Relaxed point defects in Sc6Ti10C15 (Im-3m)

Each is one defect in a periodic cell, named by the atoms that it adds and removes. Nearby atoms may have rearranged, and its site needn't be the most stable one. Unless it was free, the lattice is the bulk crystal's, which may come from another functional.

One interstitial H atom (C30HSc12Ti20, net moment 1.1 μB), relaxed in r2SCAN with the lattice free:
63
Lattice="-8.885 0 0 0 -8.885 0 -8.885 -8.885 8.885" pbc="T T T"
Sc -4.431 -4.432 2.134
Ti -11.094 -11.095 2.214
Ti -6.652 -11.095 2.214
C -4.431 -11.05 2.169
Ti -4.431 -8.874 2.211
Ti -11.094 -6.653 2.214
Ti -6.652 -6.653 2.214
C -4.431 -6.699 2.169
C -11.049 -4.432 2.169
Ti -8.873 -4.432 2.211
C -6.697 -4.432 2.169
C -8.873 -11.14 2.259
C -11.139 -8.874 2.259
Sc -8.873 -8.874 2.286
C -6.607 -8.874 2.259
C -8.873 -6.608 2.259
Sc -11.014 -13.317 4.435
C -8.873 -13.317 4.435
Sc -6.732 -13.317 4.435
Ti -8.873 -11.092 4.435
Sc -13.316 -11.015 4.435
C -11.049 -11.05 4.435
C -6.697 -11.05 4.435
C -13.316 -8.874 4.435
Ti -11.091 -8.874 4.435
C -8.873 -8.874 4.435
Ti -6.655 -8.874 4.435
Sc -13.316 -6.733 4.435
C -11.049 -6.699 4.435
Ti -8.873 -6.656 4.435
C -6.697 -6.699 4.435
C -8.873 -15.493 6.612
C -8.873 -11.14 6.612
C -15.492 -8.874 6.612
C -11.139 -8.874 6.612
Sc -8.873 -8.874 6.584
C -13.316 -15.584 6.702
Ti -15.537 -15.538 6.657
Ti -11.094 -15.538 6.657
C -15.582 -13.317 6.702
Sc -13.316 -13.317 6.737
C -11.049 -13.317 6.702
Ti -8.873 -13.317 6.66
Ti -15.537 -11.095 6.657
Ti -11.094 -11.095 6.657
C -13.316 -11.05 6.702
Ti -13.316 -8.874 6.66
H -17.758 -17.759 8.878
Sc -15.465 -17.759 8.878
C -13.316 -17.759 8.878
Sc -11.167 -17.759 8.878
Sc -17.758 -15.466 8.878
C -15.492 -15.493 8.878
Ti -13.316 -15.541 8.878
C -11.139 -15.493 8.878
C -17.758 -13.317 8.878
Ti -15.54 -13.317 8.878
C -13.316 -13.317 8.878
Ti -11.091 -13.317 8.878
Sc -17.758 -11.168 8.878
C -15.492 -11.14 8.878
Ti -13.316 -11.092 8.878
C -11.139 -11.14 8.878
